Relaxed structures from a DFT study of a free-standing (-111) film of 6 cation layers cut from monoclinic (P21/c) Hf0.5Zr0.5O2; Hf and Zr in alternate planes, bare, doped with 2 Gd for Hf and 1 O vacancy per 44 Å² cell

They can include metastable forms, forms that only their symmetry keeps from distorting, and reference structures, such as a clean host or a free molecule. Many lattices were held, and may come from another functional. Learned potentials proposed many of the starting structures, and made any amorphous part.

A film (2 Gd, 10 Hf, 47 O and 12 Zr atoms), relaxed in r2SCAN+rVV10:
71
Lattice="6.7262 0 0 3.2387 6.5365 0 0 0 32" pbc="T T F"
O 8.508 4.324 7.004
O 5.564 3.477 7.45
O 0.279 0.147 7.549
O 3.41 2.287 7.863
Zr 3.542 4.422 7.867
Hf 5.397 1.53 8.165
O 7.282 6.465 8.193
Zr 2.085 0.824 8.43
Hf 7.146 4.416 8.452
O 7.347 2.276 8.945
O 5.17 5.375 9.148
O 2.365 4.494 9.492
O 5.132 1.833 10.12
O 2.379 1.108 10.511
O 6.894 4.22 10.728
Zr 7.116 2.034 11.053
O 3.442 6.513 11.157
Hf 5.387 5.593 11.281
Zr 8.857 4.964 11.474
O 4.098 4.043 11.616
Hf 3.865 2.025 11.75
O 7.338 6.382 12.047
O 1.911 2.928 12.266
O 5.795 2.119 12.619
O 5.157 6.035 13.297
O 9.099 5.23 13.685
O 3.627 1.813 13.886
Zr 7.106 6.14 14.202
O 6.919 4.097 14.296
Hf 2.133 3.223 14.458
Zr 5.611 2.547 14.625
O 0.845 1.652 14.751
Hf 3.872 6.163 14.884
O 4.103 3.972 15.195
O 5.388 0.538 15.419
O 5.806 6.241 15.792
O 1.913 3.633 16.441
O 5.863 2.832 16.834
O 3.627 5.95 17.035
Zr 3.886 3.749 17.336
O 3.688 1.703 17.466
Hf 5.625 0.818 17.613
Zr 2.374 0.156 17.797
O 7.575 5.788 17.918
Hf 7.348 3.76 18.037
O 0.86 1.572 18.36
O 5.386 4.678 18.58
O 2.57 3.842 18.901
O 5.415 1.199 19.617
O 2.618 0.437 20.023
O 7.113 3.549 20.182
Zr 7.336 1.345 20.537
O 3.708 5.835 20.676
Hf 5.629 4.96 20.799
Zr 2.387 4.269 20.876
O 4.331 3.377 21.021
Hf 4.137 1.367 21.214
O 7.618 5.711 21.441
O 2.121 2.281 21.751
O 6.081 1.493 22.147
O 5.518 5.183 22.863
O 2.567 4.519 23.019
O 3.793 1.063 23.287
Zr 7.509 5.465 23.549
Zr 2.334 2.479 23.911
Gd 5.744 1.92 24.32
O 7.272 3.624 24.401
Gd 3.983 5.39 24.468
O 1.218 1.037 24.686
O 8.709 6.305 24.935
O 3.908 3.185 24.996

A film (2 Gd, 10 Hf, 47 O and 12 Zr atoms), relaxed in r2SCAN+rVV10:
71
Lattice="6.7262 0 0 3.2387 6.5365 0 0 0 32" pbc="T T F"
O 8.479 4.363 7.01
O 5.536 3.515 7.454
O 0.251 0.183 7.554
O 3.382 2.322 7.861
Zr 3.514 4.458 7.871
Hf 5.37 1.568 8.169
O 7.257 6.502 8.206
Zr 2.058 0.861 8.434
Hf 7.118 4.453 8.458
O 7.318 2.313 8.949
O 5.142 5.412 9.152
O 2.339 4.523 9.498
O 5.103 1.879 10.123
O 2.351 1.148 10.514
O 6.866 4.259 10.732
Zr 7.087 2.073 11.057
O 0.175 0.014 11.151
Hf 5.359 5.633 11.285
Zr 8.828 5.004 11.477
O 4.072 4.084 11.628
Hf 3.837 2.064 11.752
O 7.309 6.423 12.047
O 1.882 2.969 12.268
O 5.768 2.15 12.623
O 5.127 6.09 13.297
O 9.069 5.277 13.685
O 3.599 1.856 13.888
Zr 7.078 6.186 14.204
O 6.888 4.14 14.283
Hf 2.104 3.269 14.454
Zr 5.583 2.592 14.626
O 7.545 1.7 14.763
Hf 3.843 6.21 14.884
O 4.074 4.019 15.189
O 5.36 0.584 15.421
O 5.779 6.273 15.794
O 1.882 3.698 16.433
O 5.831 2.886 16.832
O 3.596 6.001 17.037
Zr 3.856 3.802 17.328
O 3.656 1.752 17.44
Hf 5.592 0.87 17.62
Zr 2.341 0.215 17.794
O 7.548 5.841 17.934
Hf 7.318 3.81 18.026
O 0.824 1.627 18.35
O 5.353 4.731 18.578
O 2.543 3.87 18.892
O 5.371 1.285 19.622
O 2.596 0.497 20.006
O 7.076 3.608 20.166
Zr 7.317 1.408 20.535
O 3.657 5.892 20.596
Hf 5.582 5.028 20.758
Zr 2.344 4.322 20.856
O 4.313 3.451 21.062
Hf 4.112 1.432 21.231
O 7.535 5.746 21.45
O 2.123 2.343 21.692
O 6.092 1.545 22.165
O 5.367 5.4 22.851
O 2.542 4.679 22.979
O 3.852 1.107 23.325
Zr 7.425 5.535 23.554
Gd 2.301 2.547 23.998
Zr 3.885 5.475 24.293
Gd 5.735 1.958 24.359
O 7.112 3.723 24.358
O 1.11 0.867 24.772
O 8.731 6.253 24.926
O 4.089 3.584 24.99

A bulk crystal (Gd2O3), relaxed in r2SCAN+rVV10 with the lattice free:
{"group": "Ia-3", "cell": {"a": 10.723}, "sites": [["Gd", "8b", 0.25, 0.25, 0.25], ["Gd", "24d", 0, 0.25, 0.4683], ["O", "48e", 0.1088, 0.151, 0.6209]]}

A film (2 Gd, 10 Hf, 47 O and 12 Zr atoms), relaxed in r2SCAN+rVV10:
71
Lattice="6.7262 0 0 3.2387 6.5365 0 0 0 31.9" pbc="T T F"
O 8.485 4.297 7.014
O 5.535 3.468 7.464
O 0.25 0.153 7.562
Zr 3.513 4.429 7.883
O 3.382 2.313 7.97
O 7.231 6.467 8.129
Hf 5.367 1.527 8.184
Zr 2.056 0.819 8.451
Hf 7.117 4.424 8.457
O 7.32 2.277 8.976
O 5.143 5.374 9.163
O 2.312 4.587 9.489
O 5.118 1.745 10.148
O 2.352 1.073 10.538
O 6.869 4.21 10.739
Zr 7.082 2.014 11.078
Hf 5.361 5.566 11.308
O 3.429 6.507 11.281
O 4.045 4.01 11.531
Zr 8.83 4.938 11.492
Hf 3.842 2.005 11.769
O 7.317 6.354 12.098
O 1.884 2.909 12.283
O 5.751 2.218 12.622
O 5.164 5.829 13.349
O 9.072 5.145 13.723
O 3.615 1.756 13.892
Zr 7.086 6.073 14.238
Hf 2.117 3.14 14.488
O 0.783 1.557 14.584
O 6.923 4.057 14.553
Zr 5.593 2.468 14.666
Hf 3.859 6.092 14.913
O 4.083 3.893 15.268
O 5.371 0.46 15.468
O 5.766 6.425 15.794
O 1.961 3.192 16.503
O 5.797 2.617 16.879
O 3.639 5.821 17.043
Zr 3.847 3.586 17.426
Hf 5.654 0.628 17.698
O 7.502 5.633 17.68
Zr 2.352 0.011 17.837
Hf 7.336 3.621 18.04
O 3.815 1.582 18.18
O 0.812 1.49 18.437
O 5.377 4.555 18.552
O 2.492 3.902 18.857
O 5.753 0.229 19.774
O 2.322 0.109 20.008
O 7.052 3.443 20.16
Zr 0.659 1.284 20.642
Gd 4.065 1.336 20.902
O 4.199 3.488 20.936
Zr 5.628 4.772 20.937
Gd 2.271 4.527 20.959
O 7.294 5.786 21.775
O 2.052 2.176 21.867
O 3.972 5.94 21.939
O 6.067 1.799 22.067
O 5.768 4.345 23.184
O 3.958 1.273 23.29
O 8.82 4.365 23.34
Zr 7.273 5.836 23.78
Hf 2.336 2.379 23.903
Hf 3.922 5.374 23.913
Zr 5.652 2.322 23.951
O 2.178 0.076 24.538
O 5.866 0.097 24.519
O 3.959 3.394 24.763
O 7.364 2.556 24.886

A film (2 Gd, 10 Hf, 47 O and 12 Zr atoms), relaxed in r2SCAN+rVV10:
71
Lattice="6.7262 0 0 3.2387 6.5365 0 0 0 32" pbc="T T F"
O 8.582 4.354 6.995
O 5.635 3.519 7.444
O 0.349 0.201 7.543
O 3.482 2.354 7.923
Zr 3.612 4.475 7.862
O 7.338 6.516 8.134
Hf 5.468 1.577 8.164
Zr 2.155 0.869 8.429
Hf 7.216 4.47 8.44
O 7.42 2.326 8.953
O 5.241 5.424 9.142
O 2.418 4.609 9.474
O 5.214 1.821 10.125
O 2.452 1.133 10.516
O 6.968 4.262 10.721
Zr 7.183 2.07 11.058
O 0.286 0.022 11.23
Hf 5.461 5.624 11.283
O 4.151 4.069 11.538
Zr 8.931 4.993 11.471
Hf 3.942 2.061 11.75
O 7.418 6.412 12.067
O 1.983 2.965 12.265
O 5.855 2.243 12.609
O 5.258 5.929 13.316
O 9.173 5.217 13.7
O 3.71 1.821 13.875
Zr 7.185 6.142 14.209
Hf 2.215 3.21 14.465
O 7.017 4.119 14.473
O 0.892 1.63 14.605
Zr 5.692 2.541 14.647
Hf 3.953 6.162 14.887
O 4.183 3.959 15.24
O 5.462 0.537 15.447
O 5.869 6.428 15.77
O 2.04 3.337 16.482
O 5.942 2.724 16.863
O 3.722 5.909 17.003
Zr 3.955 3.687 17.393
Hf 5.723 0.728 17.655
O 7.612 5.71 17.714
Zr 2.456 0.094 17.796
O 3.843 1.667 17.859
Hf 7.471 3.697 18.035
O 0.893 1.476 18.426
O 5.493 4.643 18.543
O 2.63 4.083 18.854
O 5.645 0.554 19.815
O 2.579 0.355 20.052
O 7.26 3.33 20.133
Zr 0.733 1.286 20.617
O 4.235 3.18 20.812
Gd 5.714 4.745 20.89
Gd 2.369 4.307 21.046
Zr 4.176 1.269 21.165
O 7.507 5.771 21.839
O 3.958 5.842 21.945
O 2.14 2.086 21.994
O 6.143 1.8 22.122
O 4.071 1.233 23.319
O 5.872 4.319 23.335
O 2.179 4.287 23.451
Zr 7.386 5.763 23.83
Hf 4.01 5.325 23.936
Hf 2.421 2.29 24.031
Zr 5.761 2.295 24.038
O 2.255 0.084 24.546
O 5.965 0.057 24.567
O 4.05 3.318 24.84
O 7.448 2.511 25.005

A film (2 Gd, 10 Hf, 47 O and 12 Zr atoms), relaxed in r2SCAN+rVV10:
71
Lattice="6.7262 0 0 3.2387 6.5365 0 0 0 32.4" pbc="T T F"
O 8.552 4.332 7
O 5.606 3.487 7.448
O 0.324 0.149 7.559
O 3.457 2.292 7.865
Zr 3.587 4.43 7.861
Hf 5.443 1.539 8.178
O 7.333 6.471 8.217
Zr 2.13 0.837 8.438
Hf 7.19 4.418 8.45
O 7.389 2.282 8.943
O 5.217 5.382 9.155
O 2.408 4.488 9.484
O 5.182 1.856 10.131
O 2.415 1.127 10.516
O 6.933 4.21 10.727
Zr 7.16 2.036 11.069
O 3.484 6.51 11.149
Hf 5.432 5.602 11.27
Zr 8.886 4.958 11.455
O 4.15 4.047 11.611
Hf 3.92 2.033 11.763
O 7.366 6.391 11.998
O 1.95 2.929 12.281
O 5.871 2.078 12.664
O 5.138 6.025 13.323
O 9.135 5.195 13.641
O 3.703 1.928 13.892
Gd 7.171 6.18 14.256
O 6.986 4.019 14.358
Hf 2.19 3.222 14.499
Zr 5.662 2.602 14.672
Zr 3.797 6.16 14.771
O 1.068 1.603 14.887
O 4.148 4.026 15.264
O 5.537 0.649 15.387
O 1.997 3.698 16.518
O 5.867 2.972 16.9
O 4.092 6.068 16.877
O 7.172 5.811 17.207
Zr 3.913 3.868 17.42
Gd 5.665 0.77 17.663
O 3.628 1.866 17.726
Zr 2.377 0.306 18.072
Hf 7.336 3.899 18.057
O 0.905 1.742 18.551
O 5.408 4.787 18.77
O 2.479 4.538 18.888
O 5.423 1.113 19.863
O 2.623 0.48 20.144
O 7.174 3.653 20.258
Zr 7.31 1.451 20.657
Hf 5.627 4.985 20.923
O 4.244 3.436 20.955
Zr 2.355 4.436 21.044
O 3.736 5.971 20.978
Hf 4.123 1.413 21.37
O 7.539 5.767 21.7
O 2.146 2.36 21.868
O 6.021 1.827 22.277
O 5.41 5.134 22.942
O 2.563 4.556 23.222
O 3.87 1.139 23.463
Hf 2.403 2.59 23.935
Zr 7.289 5.496 24.015
O 1.093 1.015 24.227
Zr 5.838 1.877 24.272
O 7.28 3.435 24.475
Hf 4.157 5.471 24.471
O 4.145 3.284 24.881
O 8.935 6.457 24.974
O 5.898 5.656 25.4

A film (2 Gd, 10 Hf, 47 O and 12 Zr atoms), relaxed in r2SCAN+rVV10:
71
Lattice="6.7262 0 0 3.2387 6.5365 0 0 0 32.3" pbc="T T F"
O 8.621 4.253 7.012
O 5.625 3.5 7.416
O 0.375 0.194 7.504
Zr 3.623 4.48 7.899
O 7.275 6.53 7.869
Hf 5.484 1.551 8.123
O 3.515 2.418 8.237
Zr 2.167 0.85 8.407
Hf 7.211 4.486 8.411
O 7.425 2.329 8.931
O 5.274 5.42 9.144
O 9.079 4.926 9.441
O 5.3 1.532 10.093
O 2.389 1.025 10.499
O 6.984 4.208 10.681
Zr 7.189 2.008 11.056
O 4.093 4.019 11.278
Hf 5.489 5.532 11.335
Zr 8.901 4.966 11.466
Hf 3.955 2.023 11.624
O 3.634 6.502 11.767
O 7.374 6.438 12.025
O 2.01 2.95 12.187
O 5.817 2.31 12.463
O 5.606 5.152 13.411
O 8.729 5.026 13.746
O 3.689 1.8 13.755
Zr 7.172 6.335 14.237
Zr 2.287 3.141 14.512
O 0.931 1.768 14.583
Gd 5.663 2.762 14.624
Gd 3.866 6.13 14.781
O 3.983 3.938 15.369
O 5.372 0.632 15.453
O 5.912 6.242 15.792
O 8.427 3.736 16.394
O 5.799 2.911 16.972
O 3.62 6.016 17.109
O 3.604 1.775 17.444
Zr 3.825 3.831 17.461
Hf 5.592 0.886 17.625
Zr 2.335 0.224 17.817
O 7.533 5.875 18
Hf 7.292 3.844 18.099
O 0.823 1.648 18.392
O 5.342 4.756 18.64
O 2.494 3.885 18.976
O 5.361 1.303 19.641
O 2.56 0.519 20.022
O 7.057 3.614 20.253
Zr 7.308 1.419 20.522
O 3.613 5.921 20.637
Hf 5.565 5.026 20.808
Zr 2.296 4.398 21.01
O 4.267 3.456 21.096
Hf 4.074 1.411 21.228
O 7.498 5.782 21.556
O 2.093 2.33 21.784
O 6.021 1.588 22.159
O 5.295 5.443 22.787
O 2.529 4.6 23.133
O 3.821 1.178 23.344
Hf 2.363 2.609 23.83
Zr 7.235 5.558 23.876
Zr 5.783 1.902 24.133
O 7.164 3.484 24.115
O 1.065 1.108 24.363
Hf 4.108 5.532 24.383
O 4.118 3.324 24.743
O 8.874 6.483 24.856
O 5.873 5.613 25.288

A film (2 Gd, 10 Hf, 47 O and 12 Zr atoms), relaxed in r2SCAN+rVV10:
71
Lattice="6.7262 0 0 3.2387 6.5365 0 0 0 32.6" pbc="T T F"
O 8.555 4.379 7.018
O 5.607 3.545 7.473
O 0.335 0.198 7.583
O 3.457 2.344 7.888
Zr 3.594 4.486 7.867
Hf 5.44 1.59 8.196
O 7.329 6.519 8.221
Zr 2.134 0.889 8.477
Hf 7.193 4.471 8.472
O 7.389 2.335 8.973
O 5.218 5.435 9.202
O 2.424 4.548 9.494
O 5.167 1.881 10.141
O 2.43 1.166 10.56
O 6.942 4.287 10.743
Zr 7.142 2.099 11.106
O 0.278 0.026 11.229
Hf 5.431 5.66 11.314
Zr 8.919 4.985 11.46
O 4.155 4.108 11.627
Hf 3.915 2.111 11.8
O 7.39 6.432 12.04
O 1.943 3.009 12.304
O 5.834 2.167 12.62
O 5.273 5.99 13.487
O 9.18 5.305 13.609
O 3.607 1.828 13.919
Zr 7.294 6.233 14.089
Zr 2.145 3.261 14.648
O 7.072 4.311 14.583
Gd 5.624 2.675 14.799
O 1.008 1.617 14.914
Hf 3.8 6.181 14.895
O 5.411 0.462 15.448
O 3.97 4.1 15.401
O 1.895 3.582 16.702
O 4.066 6.099 16.973
O 5.77 2.964 17.113
Zr 3.815 3.837 17.593
O 7.186 5.774 17.569
Gd 5.599 0.763 17.807
O 3.559 1.825 17.847
Zr 2.322 0.269 18.252
Hf 7.258 3.85 18.265
O 7.559 1.688 18.739
O 5.282 4.76 18.949
O 2.439 4.423 19.08
O 5.34 1.077 20.017
O 2.542 0.445 20.326
O 7.086 3.615 20.436
Zr 7.231 1.402 20.83
Hf 5.543 4.949 21.1
O 4.175 3.394 21.164
Zr 2.278 4.39 21.232
O 3.649 5.927 21.153
Hf 4.049 1.368 21.541
O 7.462 5.724 21.873
O 2.064 2.318 22.044
O 5.946 1.764 22.451
O 5.328 5.113 23.119
O 2.485 4.516 23.402
O 3.79 1.096 23.637
Hf 2.325 2.546 24.109
Zr 7.206 5.456 24.194
O 1.015 0.975 24.417
Zr 5.756 1.834 24.446
O 7.195 3.393 24.636
Hf 4.077 5.431 24.652
O 4.068 3.241 25.053
O 8.853 6.416 25.151
O 5.818 5.609 25.582
